Relaxed structures from a DFT study of these cases:
- HfCl4 adsorbed on a full inhibitor layer of benzoic acid (bound by PhCOOH + NH2* → C7H5O2* + NH3; 4.3 per nm²) on amorphous Si3N4 with 4.3 NH2 and 4.3 NH per nm²
- the reaction [C7H5O2]* + HfCl4 → Cl* + [C7H5O2]HfCl3 at a full inhibitor layer of benzoic acid (bound by PhCOOH + NH2* → C7H5O2* + NH3; 4.3 per nm²) on amorphous Si3N4 with 4.3 NH2 and 4.3 NH per nm²
- the reaction N-H* + HfCl4 → N-HfCl3* + HCl at a full inhibitor layer of benzoic acid (bound by PhCOOH + NH2* → C7H5O2* + NH3; 4.3 per nm²) on amorphous Si3N4 with 4.3 NH2 and 4.3 NH per nm²
- HfCl4 adsorbed on a full inhibitor layer of benzoic acid (bound by PhCOOH + NH2* → C7H5O2* + NH3; 4.3 per nm²), less one molecule per cell, on amorphous Si3N4 with 4.3 NH2 and 4.3 NH per nm²
- the reaction N-H* + HfCl4 → N-HfCl3* + HCl at a full inhibitor layer of benzoic acid (bound by PhCOOH + NH2* → C7H5O2* + NH3; 4.3 per nm²), less one molecule per cell, on amorphous Si3N4 with 4.3 NH2 and 4.3 NH per nm²
- the reaction [C7H5O2]* + HfCl4 → Cl* + [C7H5O2]HfCl3 at a full inhibitor layer of benzoic acid (bound by PhCOOH + NH2* → C7H5O2* + NH3; 4.3 per nm²), less one molecule per cell, on amorphous Si3N4 with 4.3 NH2 and 4.3 NH per nm²

They can include metastable forms and reference structures, such as a clean host or a free molecule. Learned potentials proposed many of the starting structures, and made any amorphous part.

A slab (C21ClH35N42O6Si31), relaxed in r2SCAN+rVV10 with the first 39 atoms held:
136
Lattice="10.7284 0 0 0.5929 10.8538 0 0 0 30" pbc="T T F"
H 2.188 4.547 6
H 5.754 2.33 6.18
H 10.494 4.261 6.169
H 3.997 7.335 6.398
H 6.981 8.052 6.417
H 3.483 2.948 6.589
H 6.258 10.457 6.727
H 5.228 4.859 6.786
Si 1.007 4.577 6.898
H 1.956 8.568 7.009
H 10.335 1.802 7.178
N 3.734 6.919 7.282
Si 5.192 1.868 7.478
N 3.711 2.662 7.536
N 8.811 6.255 7.483
H 2.967 10.382 7.474
N 5.474 0.144 7.553
H 8.732 0.884 7.606
H 11.187 8.916 7.608
N 0.959 6.191 7.706
Si 7.428 7.49 7.714
N 8.138 0.096 7.828
Si 4.791 5.75 7.882
Si 2.231 7.385 7.867
N 10.335 8.554 8.019
N 1.193 3.546 8.275
Si 10.277 6.88 8.401
N 3.258 10.443 8.433
Si 10.619 2.415 8.501
N 6.178 6.616 8.522
Si 6.697 0.455 8.707
N 6.376 2.136 8.839
Si 2.889 3.427 8.774
Si 9.291 9.658 8.783
Si 8.696 4.95 8.914
N 7.897 8.588 8.904
N 9.094 3.269 8.985
N 3.942 4.813 9.137
N 2.371 7.853 9.543
Si 2.256 0.797 9.614
N 0.535 1.142 9.572
Si 3.48 9.262 9.635
Si 7.494 3.031 9.834
N 9.801 5.96 9.784
N 7.271 4.739 9.887
N 3.079 2.266 9.992
N 4.978 8.645 10.027
Si 6.639 8.916 10.037
Si 6.42 6.197 10.211
N 7.109 10.528 10.344
N 9.648 10.514 10.321
Si 3.931 5.093 10.828
N 3.405 10.562 10.805
Si 10.525 0.263 10.914
Si 1.959 7.074 11.109
N 7.047 7.58 11.077
N 5.006 6.294 11.232
N 2.301 5.343 11.273
Si 10.034 5.749 11.447
N 7.761 2.459 11.459
Si 8.429 10.315 11.515
Si 3.662 2.455 11.608
N 4.65 3.801 11.649
Si 4.697 7.945 11.635
N 0.954 9.679 11.635
N 11.102 7.059 11.747
N 10.52 4.103 11.79
N 4.742 1.258 12.16
N 3.032 7.991 12.155
Si 4.369 10.707 12.248
N 10.481 1.365 12.291
Si 9.415 2.779 12.296
Si 1.438 4.224 12.3
N 8.946 8.842 12.38
Si 6.436 1.715 12.48
N 8.724 6.004 12.512
Si 7.93 7.477 12.503
Si 10.631 8.564 12.456
N 2.214 2.693 12.555
H 4.858 4.113 12.596
N 5.277 9.288 12.596
N 7.389 0.375 12.892
Si 2.131 9.356 12.865
Si 1.286 1.384 13.22
H 8.566 5.276 13.209
N 2.939 10.83 13.311
H 5.477 9.166 13.581
H 7.827 10.682 13.728
O 6.258 2.719 13.834
O 1.297 4.913 13.839
N 8.997 3.328 13.869
O 6.924 7.499 13.853
N 0.859 8.793 13.892
O 3.499 4.978 14.3
H 8.391 2.756 14.437
H 9.808 3.585 14.42
C 2.344 5.144 14.642
H 0.921 8.137 14.657
H 4.631 7.461 14.874
C 5.786 2.181 14.98
O 5.42 1.027 15.062
C 7.354 7.774 15.1
Cl 0.838 1.808 15.193
H 7.03 4.61 15.175
H 10.643 6.13 15.436
O 8.51 7.634 15.439
C 4.927 8.106 15.695
C 1.94 5.621 15.984
C 6.283 8.311 15.972
C 5.839 3.104 16.139
C 6.561 4.299 16.101
C 0.652 6.105 16.23
H 2.912 8.54 16.292
C 3.964 8.699 16.499
H 3.88 5.225 16.79
C 2.885 5.59 17.009
C 6.662 9.082 17.072
H 7.293 5.963 17.239
H 4.668 1.766 17.322
C 5.224 2.696 17.324
C 6.701 5.055 17.257
H 7.718 9.234 17.265
C 11.052 6.571 17.496
C 4.345 9.492 17.575
H 10.061 6.972 17.669
C 5.693 9.673 17.867
H 3.585 9.962 18.189
C 2.541 6.023 18.279
C 6.093 4.642 18.438
C 5.338 3.472 18.466
C 1.263 6.519 18.522
H 5.991 10.296 18.703
H 3.275 5.989 19.076
H 6.202 5.238 19.337
H 4.845 3.166 19.381
H 1 6.871 19.513
